Relaxed point defects in InRhO3 (P21/c)

Each is one defect in a periodic cell, named by the atoms that it adds and removes. Nearby atoms may have rearranged, and its site needn't be the most stable one. Unless it was free, the lattice is the bulk crystal's, which may come from another functional.

Rh in place of one O atom (In16O47Rh17, charge +1), loosely relaxed in r2SCAN:
80
Lattice="7.4231 0 -7.6159 7.6109 -7.5986 -0.0012 -7.6109 -7.5986 0.0012" pbc="T T T"
Rh 3.629 -11.428 -7.591
Rh 7.423 -11.417 -7.607
Rh 11.173 -11.385 -7.61
Rh -0.185 -7.595 -7.601
Rh 3.599 -7.611 -7.606
Rh 7.494 -3.754 -7.574
O 6.667 -13.289 -7.357
O 9.3 -12.128 -7.332
O 6.727 -5.662 -7.342
O 9.337 -4.527 -7.329
O 11.052 -9.483 -6.862
O 9.275 -7.371 -6.897
O 3.456 -9.514 -6.845
O 1.688 -7.377 -6.84
In 5.42 -9.622 -5.922
In 1.563 -9.467 -5.864
In 9.131 -9.459 -5.909
In 5.406 -2.024 -5.929
O 6.681 -7.897 -5.75
O 11.469 -6.866 -5.754
O 4.444 -11.727 -5.695
O 7.253 -10.667 -5.713
O -0.931 -7.9 -5.705
O 3.897 -6.877 -5.733
O 4.424 -4.109 -5.736
O 7.25 -3.052 -5.682
In 1.992 -5.67 -5.562
In 9.579 -5.679 -5.563
In 5.72 -5.816 -5.47
In 5.709 -13.455 -5.439
O 1.83 -11.197 -4.582
O 0.084 -5.672 -4.573
O 7.695 -5.706 -4.586
O 1.842 -3.581 -4.606
O 4.456 -9.475 -4.053
O 1.915 -8.368 -4.106
O 9.356 -8.33 -4.147
O 4.414 -1.911 -4.061
Rh 3.694 -3.834 -3.853
Rh 3.695 -11.386 -3.828
Rh 7.548 -11.365 -3.839
Rh -0.027 -7.592 -3.816
Rh 3.73 -7.609 -3.824
Rh 7.5 -7.607 -3.831
Rh 11.286 -7.592 -3.836
Rh 7.534 -3.819 -3.816
O 2.953 -13.306 -3.608
O 2.954 -5.736 -3.605
O 5.609 -6.875 -3.511
O 5.611 -11.518 -3.137
O 7.335 -9.491 -3.064
O 5.589 -4.115 -3.114
O -0.26 -9.54 -3.042
Rh -1.96 -7.334 -2.656
In -2.266 -9.834 -2.076
In 5.437 -9.456 -2.102
In 1.707 -9.399 -2.126
In 1.677 -1.813 -2.141
O 0.155 -12.151 -1.914
O 2.956 -11.115 -1.919
O -4.136 -8.325 -1.888
O 3.547 -8.338 -1.902
O 0.805 -7.313 -1.916
O 8.322 -7.309 -1.908
O 0.285 -4.402 -1.913
O 3.047 -3.471 -1.919
In 1.988 -13.197 -1.715
In 5.912 -5.779 -1.725
In 2.032 -5.578 -1.706
In -1.773 -5.151 -1.495
O 3.988 -5.716 -0.777
O -1.906 -7.949 -0.706
O 5.733 -7.828 -0.734
O -3.699 -5.713 -0.717
O -1.89 -3.093 -0.34
O -1.887 -10.729 -0.249
O 0.732 -9.52 -0.24
O 0.782 -1.895 -0.211
Rh -0.008 -7.591 -0.037
Rh 3.794 -7.604 -0.019

Rh in place of one O atom (In16O47Rh17, charge -1), loosely relaxed in r2SCAN:
80
Lattice="7.4231 0 -7.6159 7.6109 -7.5986 -0.0012 -7.6109 -7.5986 0.0012" pbc="T T T"
Rh 7.396 -7.575 -7.578
Rh 11.24 -7.592 -7.613
Rh 7.45 -3.798 -7.583
O 6.685 -13.306 -7.414
O 6.676 -5.666 -7.38
Rh 3.707 -3.842 -7.428
O 9.326 -12.124 -7.301
O 9.353 -4.543 -7.342
O 3.448 -9.509 -6.889
O 1.687 -7.358 -6.89
O 11.107 -9.484 -6.764
O 9.293 -7.38 -6.844
In 5.429 -9.639 -5.97
O 4.507 -11.73 -5.905
In 1.578 -9.46 -5.88
In 9.169 -9.491 -5.887
In 5.451 -2.032 -5.855
O 3.911 -6.858 -5.756
O 7.265 -10.678 -5.7
O -0.943 -7.881 -5.732
O 6.687 -7.914 -5.709
O 11.504 -6.889 -5.718
O 7.299 -3.055 -5.678
In 9.621 -5.667 -5.558
In 5.711 -13.401 -5.525
In 5.765 -5.831 -5.475
In 2.012 -5.669 -5.54
O 4.604 -4.104 -5.508
O 1.86 -11.197 -4.629
O 0.078 -5.661 -4.613
O 7.733 -5.716 -4.554
O 1.885 -3.585 -4.565
O 1.785 -8.204 -4.191
O 4.463 -9.477 -4.113
O 9.407 -8.375 -4.089
O 4.462 -1.899 -3.991
Rh 3.77 -11.428 -3.945
Rh -0.152 -7.543 -3.869
Rh -0.063 -11.407 -3.796
Rh 3.726 -7.58 -3.837
Rh 7.497 -7.639 -3.807
Rh 11.305 -7.623 -3.819
Rh -0.077 -3.787 -3.811
Rh 3.748 -3.808 -3.749
O 2.965 -13.361 -3.597
O 2.982 -5.715 -3.579
O -2.044 -6.857 -3.537
O 5.609 -6.88 -3.528
O 5.629 -11.68 -3.14
O -0.358 -9.459 -3.122
O 7.25 -9.518 -3.019
O 5.619 -4.022 -2.982
In -2.196 -9.521 -2.06
In 1.523 -9.074 -2.134
In 1.651 -1.837 -2.137
In 5.278 -9.644 -2.043
O 0.207 -12.189 -1.915
Rh 2.862 -11.059 -1.856
O -4.119 -8.336 -1.891
O 3.486 -8.209 -1.913
O 8.292 -7.39 -1.903
O 0.596 -7.153 -1.911
O 0.168 -4.494 -1.902
O 2.922 -3.5 -1.912
In -1.7 -5.723 -1.752
In 5.906 -5.767 -1.747
In 2.01 -5.555 -1.699
In 2.005 -13.422 -1.639
O 5.72 -7.864 -0.781
O -1.885 -7.809 -0.758
O 3.995 -5.713 -0.806
O -3.574 -5.705 -0.724
O -1.866 -10.66 -0.329
O 0.693 -9.491 -0.177
O -1.845 -3.092 -0.202
O 0.763 -1.929 -0.206
Rh 3.829 -3.805 -0.069
Rh 0.012 -11.415 -0.014
Rh -3.793 -7.6 -0.01
Rh -0.021 -0.035 -0.002

Rh in place of one O atom (In16O47Rh17, charge +2, atomic moments summing to 1 μB), loosely relaxed in r2SCAN:
80
Lattice="7.4231 0 -7.6159 7.6109 -7.5986 -0.0012 -7.6109 -7.5986 0.0012" pbc="T T T"
Rh 3.631 -11.425 -7.59
Rh 7.428 -11.412 -7.612
Rh 11.178 -11.387 -7.614
Rh -0.181 -7.599 -7.596
Rh 3.607 -7.612 -7.611
Rh 7.498 -3.752 -7.57
O 6.685 -13.288 -7.376
O 9.305 -12.125 -7.335
O 6.731 -5.663 -7.341
O 9.341 -4.522 -7.324
O 11.052 -9.488 -6.862
O 9.268 -7.367 -6.896
O 3.463 -9.51 -6.847
O 1.696 -7.378 -6.845
In 5.422 -9.623 -5.911
In 1.572 -9.479 -5.874
In 9.13 -9.463 -5.911
In 5.41 -2.02 -5.934
O 6.681 -7.895 -5.753
O 4.437 -11.723 -5.695
O 7.254 -10.673 -5.712
O -0.934 -7.877 -5.686
O 3.896 -6.881 -5.734
O 11.47 -6.879 -5.736
O 4.424 -4.108 -5.737
O 7.252 -3.045 -5.681
In 2 -5.665 -5.572
In 9.572 -5.677 -5.559
In 5.704 -13.433 -5.503
In 5.717 -5.814 -5.47
O 1.83 -11.198 -4.576
O 0.071 -5.675 -4.556
O 7.687 -5.702 -4.575
O 1.839 -3.58 -4.601
O 9.355 -8.316 -4.152
O 1.894 -8.37 -4.118
O 4.406 -1.91 -4.063
O 4.444 -9.48 -4.044
Rh 3.692 -3.834 -3.854
Rh 3.693 -11.393 -3.825
Rh 7.551 -11.371 -3.838
Rh -0.016 -7.556 -3.783
Rh 3.717 -7.61 -3.821
Rh 7.496 -7.608 -3.831
Rh 11.28 -7.608 -3.815
Rh 7.533 -3.811 -3.816
O 2.952 -13.317 -3.602
O 2.95 -5.735 -3.609
O 5.597 -6.894 -3.514
O 5.613 -11.539 -3.144
O 7.336 -9.499 -3.073
O 5.588 -4.12 -3.121
O -0.262 -9.526 -3.035
Rh -1.966 -7.328 -2.709
In -2.27 -9.855 -2.067
In 5.438 -9.456 -2.1
In 1.709 -9.407 -2.118
In 1.673 -1.818 -2.135
O 0.151 -12.145 -1.918
O 2.959 -11.118 -1.92
O -4.128 -8.34 -1.88
O 3.543 -8.331 -1.899
O 0.814 -7.306 -1.905
O 8.321 -7.318 -1.906
O 0.284 -4.409 -1.912
O 3.048 -3.472 -1.92
In 1.979 -13.194 -1.713
In 5.91 -5.783 -1.732
In 2.042 -5.569 -1.697
In -1.765 -5.138 -1.479
O 3.994 -5.717 -0.767
O -1.903 -7.938 -0.728
O 5.732 -7.828 -0.727
O -3.689 -5.721 -0.734
O -1.885 -3.092 -0.342
O -1.882 -10.728 -0.241
O 0.73 -9.516 -0.238
O 0.78 -1.895 -0.21
Rh -0.009 -7.59 -0.039
Rh 3.792 -7.607 -0.014

In in place of one O atom (In17O47Rh16, charge +1), loosely relaxed in r2SCAN:
80
Lattice="7.4231 0 -7.6159 7.6109 -7.5986 -0.0012 -7.6109 -7.5986 0.0012" pbc="T T T"
Rh 3.651 -11.389 -7.614
Rh 7.472 -7.623 -7.612
Rh 7.44 -3.852 -7.527
O 6.717 -13.284 -7.413
O 9.351 -12.13 -7.396
O 6.654 -5.733 -7.257
O 9.364 -4.551 -7.307
O 3.278 -9.489 -6.952
O 11.086 -9.476 -6.919
O 9.335 -7.374 -6.893
O 1.66 -7.329 -6.855
In 4.996 -8.721 -6.063
In 1.45 -9.452 -5.854
In 9.239 -9.432 -5.909
In 5.398 -1.995 -5.935
O 3.961 -6.819 -5.771
O 4.509 -11.747 -5.716
O 7.011 -8.292 -5.685
O -0.886 -7.929 -5.714
O 11.499 -6.926 -5.748
O 4.367 -4.041 -5.726
O 7.215 -3.026 -5.68
In 6.502 -10.806 -5.619
In 9.642 -5.672 -5.564
In 1.909 -5.6 -5.562
In 5.737 -13.595 -5.524
In 5.748 -5.555 -5.364
O 1.869 -11.179 -4.609
O 7.755 -5.769 -4.619
O 1.791 -3.546 -4.599
O 0.064 -5.703 -4.486
O 4.5 -9.473 -4.088
O 9.438 -8.367 -4.073
O 1.829 -8.316 -4.099
O 4.45 -1.888 -4.026
Rh 7.543 -3.847 -3.871
Rh 3.756 -11.398 -3.83
Rh -0.088 -7.622 -3.783
Rh 3.707 -7.563 -3.806
Rh 7.556 -7.643 -3.776
Rh 3.675 -3.781 -3.819
Rh 3.707 -0.017 -3.805
O 3.005 -13.314 -3.62
O 5.624 -6.87 -3.599
O 2.929 -5.702 -3.618
Rh -0.053 -3.803 -3.584
O -2.007 -6.909 -3.482
O -0.251 -9.564 -3.058
O 5.586 -4.068 -3.113
O 5.592 -11.619 -2.922
O 7.335 -9.488 -2.918
In 1.715 -9.405 -2.16
O 0.204 -12.259 -2.113
In -2.153 -9.561 -2.091
In 1.702 -1.827 -2.074
O 3.008 -11.082 -1.955
In 5.413 -9.568 -2.032
O -4.087 -8.326 -1.923
O 3.549 -8.312 -1.936
O 0.735 -7.326 -1.898
O 8.375 -7.321 -1.881
O 2.995 -3.511 -1.898
In 2.022 -13.177 -1.757
In 5.952 -5.752 -1.774
In -1.658 -5.776 -1.691
In 2.061 -5.625 -1.655
O 0.207 -4.675 -1.689
O 5.745 -7.819 -0.798
O -3.606 -5.668 -0.83
O 4.054 -5.686 -0.78
O -1.899 -7.85 -0.717
O -1.909 -10.596 -0.273
O 0.831 -9.486 -0.251
O -1.857 -3.088 -0.247
O 0.738 -1.949 -0.204
Rh 0.063 -11.367 -0.128
Rh 3.83 -7.587 -0.05
Rh -3.927 -7.509 -0.117
Rh 3.819 -11.391 -0.043
Rh 7.616 -7.607 -0.021

In in place of one O atom (In17O47Rh16, charge +3), loosely relaxed in r2SCAN:
80
Lattice="7.4231 0 -7.6159 7.6109 -7.5986 -0.0012 -7.6109 -7.5986 0.0012" pbc="T T T"
Rh 7.476 -7.638 -7.606
Rh 7.438 -3.834 -7.583
O 6.701 -13.293 -7.412
O 9.348 -12.135 -7.383
O 6.682 -5.728 -7.313
O 9.347 -4.541 -7.332
O 3.306 -9.476 -6.939
O 11.099 -9.478 -6.923
O 9.336 -7.375 -6.898
O 1.652 -7.338 -6.865
In 5.001 -8.565 -6.077
In 9.28 -9.398 -5.876
In 5.41 -2.025 -5.928
In 1.466 -9.463 -5.845
O 3.944 -6.746 -5.785
O 4.412 -11.844 -5.723
O 7.035 -8.316 -5.677
O -0.841 -8 -5.706
O 11.489 -6.96 -5.747
O 4.383 -4.024 -5.725
O 7.218 -3.148 -5.673
In 6.222 -10.786 -5.58
In 9.637 -5.668 -5.573
In 1.947 -5.627 -5.567
In 5.738 -13.67 -5.534
In 5.786 -5.51 -5.392
O 1.86 -11.173 -4.571
O 7.756 -5.738 -4.571
O 1.826 -3.566 -4.614
O 0.087 -5.736 -4.525
O 4.545 -9.506 -4.132
O 9.443 -8.359 -4.05
O 1.839 -8.322 -4.084
O 4.461 -1.89 -4.012
Rh -0.058 -11.412 -3.79
Rh 3.737 -11.417 -3.829
Rh -0.071 -7.632 -3.769
Rh 3.721 -7.557 -3.818
Rh 7.558 -7.639 -3.788
Rh 3.695 -3.782 -3.81
Rh 3.71 -0.023 -3.799
Rh -0.006 -3.845 -3.689
O 2.984 -13.32 -3.62
O 5.632 -6.858 -3.634
O 2.944 -5.709 -3.607
O -1.995 -6.927 -3.488
O 5.592 -4.054 -3.072
O 5.622 -11.646 -3.007
O -0.247 -9.543 -3.006
O 7.367 -9.525 -2.981
In -2.17 -9.559 -2.054
In 5.442 -9.573 -2.063
In 1.732 -9.376 -2.114
In 1.702 -1.804 -2.062
O 0.178 -12.151 -1.968
O 3.01 -11.077 -1.951
O 3.577 -8.318 -1.958
O -4.09 -8.323 -1.921
O 0.727 -7.287 -1.881
O 8.339 -7.271 -1.892
O 2.995 -3.5 -1.903
In 2.022 -13.166 -1.756
In 5.908 -5.778 -1.778
O 0.198 -4.572 -1.801
In -1.674 -5.777 -1.718
In 2.062 -5.609 -1.665
O 5.749 -7.824 -0.808
O -3.608 -5.652 -0.845
O 4.034 -5.688 -0.772
O -1.904 -7.852 -0.704
O -1.865 -3.089 -0.275
O -1.892 -10.637 -0.222
O 0.82 -9.533 -0.188
O 0.732 -1.936 -0.193
Rh 0.062 -11.412 -0.064
Rh 3.832 -7.599 -0.058
Rh -3.954 -7.489 -0.138
Rh -3.788 -11.388 -0.001
Rh 3.817 -11.385 -0.047
Rh 7.614 -7.607 -0.023

In in place of one O atom (In17O47Rh16, charge -1), loosely relaxed in r2SCAN:
80
Lattice="7.4231 0 -7.6159 7.6109 -7.5986 -0.0012 -7.6109 -7.5986 0.0012" pbc="T T T"
Rh 7.475 -7.574 -7.588
Rh 7.419 -3.829 -7.516
O 6.738 -13.321 -7.422
O 9.363 -12.122 -7.368
O 9.325 -4.512 -7.282
O 6.629 -5.702 -7.226
O 3.292 -9.5 -6.992
O 11.049 -9.476 -6.884
O 9.362 -7.321 -6.915
O 1.672 -7.345 -6.836
In 1.502 -9.454 -5.877
In 9.173 -9.389 -5.894
In 5.012 -8.66 -5.893
In 5.389 -1.983 -5.936
O 4.366 -4.033 -5.75
O 4.392 -11.883 -5.726
In 6.373 -10.731 -5.676
O -0.916 -7.921 -5.71
O 11.531 -6.971 -5.721
O 3.944 -6.793 -5.74
O 7.237 -2.983 -5.678
O 7.187 -8.157 -5.635
In 1.916 -5.602 -5.565
In 9.718 -5.648 -5.567
In 5.752 -13.568 -5.525
In 5.753 -5.553 -5.295
O 1.892 -11.158 -4.591
O 7.81 -5.723 -4.631
O 1.771 -3.526 -4.636
O 0.077 -5.723 -4.511
O 1.805 -8.323 -4.086
O 9.495 -8.355 -4.049
O 4.486 -1.893 -4.012
O 4.388 -9.474 -3.918
Rh 3.66 -3.769 -3.854
Rh 7.592 -3.834 -3.89
Rh 3.735 -11.406 -3.783
Rh -3.871 -7.623 -3.782
Rh -0.095 -7.623 -3.789
Rh 3.67 -7.555 -3.751
Rh 7.633 -7.588 -3.761
Rh -0.08 -3.808 -3.688
O 3.01 -13.338 -3.597
O 5.643 -6.922 -3.563
O 2.903 -5.671 -3.619
O -1.992 -6.884 -3.478
O 5.608 -4.231 -3.376
O -0.269 -9.56 -3.05
O 7.365 -9.48 -2.977
O 5.587 -11.614 -2.921
O 0.231 -12.275 -2.14
In -2.149 -9.545 -2.076
In 1.687 -9.402 -2.132
In 1.705 -1.827 -2.075
In 5.456 -9.534 -2.04
O 2.984 -11.078 -1.925
O -4.062 -8.341 -1.903
O 3.5 -8.289 -1.884
O 0.711 -7.311 -1.921
O 2.976 -3.52 -1.93
O 8.426 -7.338 -1.819
In 5.922 -5.669 -1.772
In 2.037 -13.189 -1.722
In -1.652 -5.759 -1.685
In 2.018 -5.61 -1.657
O 0.184 -4.635 -1.691
O 5.756 -7.805 -0.801
O -3.59 -5.662 -0.814
O 4 -5.717 -0.798
O -1.911 -11.086 -0.725
O -1.876 -7.849 -0.727
O 0.785 -9.481 -0.23
O -1.873 -3.051 -0.248
O 0.732 -1.953 -0.216
Rh 0.048 -11.418 -0.099
Rh -3.879 -7.536 -0.09
Rh 3.813 -11.374 -0.032
Rh 3.836 -7.595 -0.034
Rh 3.816 -3.82 -0.038
Rh 0.014 -0.02 -0.003

In in place of one O atom (In17O47Rh16, charge +2, atomic moments summing to 1 μB), loosely relaxed in r2SCAN:
80
Lattice="7.4231 0 -7.6159 7.6109 -7.5986 -0.0012 -7.6109 -7.5986 0.0012" pbc="T T T"
Rh 7.473 -7.631 -7.606
Rh 7.439 -3.843 -7.558
O 6.71 -13.291 -7.411
O 9.357 -12.136 -7.387
O 6.67 -5.731 -7.29
O 9.354 -4.547 -7.323
O 3.289 -9.482 -6.945
O 11.094 -9.477 -6.92
O 9.335 -7.374 -6.893
O 1.656 -7.335 -6.861
In 4.99 -8.634 -6.063
In 9.263 -9.411 -5.885
In 5.407 -2.013 -5.931
In 1.454 -9.458 -5.848
O 3.95 -6.777 -5.777
O 4.451 -11.802 -5.719
O 7.019 -8.301 -5.68
O -0.861 -7.967 -5.709
O 11.491 -6.945 -5.746
O 4.379 -4.032 -5.725
O 7.219 -3.083 -5.679
In 6.335 -10.806 -5.617
In 9.639 -5.668 -5.569
In 1.93 -5.616 -5.564
In 5.738 -13.643 -5.529
In 5.769 -5.534 -5.381
O 1.862 -11.18 -4.591
O 7.755 -5.752 -4.596
O 1.814 -3.556 -4.616
O 0.076 -5.721 -4.511
O 4.516 -9.488 -4.106
O 9.441 -8.361 -4.059
O 1.835 -8.321 -4.089
O 4.458 -1.888 -4.018
Rh 3.743 -11.407 -3.829
Rh -0.078 -7.628 -3.773
Rh 3.713 -7.559 -3.81
Rh 7.557 -7.639 -3.782
Rh 3.688 -3.781 -3.814
Rh 7.546 -3.832 -3.832
Rh 3.709 -0.02 -3.8
Rh -0.025 -3.821 -3.653
O 2.993 -13.317 -3.619
O 5.628 -6.862 -3.616
O 2.937 -5.704 -3.612
O -2 -6.919 -3.484
O 5.588 -4.057 -3.087
O 5.609 -11.63 -2.975
O -0.246 -9.554 -3.026
O 7.356 -9.508 -2.956
In -2.159 -9.561 -2.068
In 5.433 -9.571 -2.05
In 1.723 -9.389 -2.129
In 1.703 -1.814 -2.065
O 0.188 -12.205 -2.04
O 3.009 -11.079 -1.952
O -4.086 -8.325 -1.922
O 3.564 -8.316 -1.946
O 0.734 -7.308 -1.886
O 8.358 -7.298 -1.886
O 2.995 -3.504 -1.901
In 2.02 -13.17 -1.757
In 5.93 -5.763 -1.774
O 0.2 -4.618 -1.757
In -1.664 -5.771 -1.709
In 2.058 -5.614 -1.662
O 5.747 -7.822 -0.804
O -3.605 -5.659 -0.84
O 4.042 -5.687 -0.777
O -1.901 -7.849 -0.71
O -1.86 -3.088 -0.265
O -1.898 -10.617 -0.239
O 0.83 -9.513 -0.206
O 0.735 -1.942 -0.2
Rh 0.074 -11.396 -0.09
Rh 3.831 -7.593 -0.054
Rh -3.94 -7.497 -0.129
Rh -3.783 -11.388 0
Rh 3.821 -11.388 -0.046
Rh 7.615 -7.608 -0.022
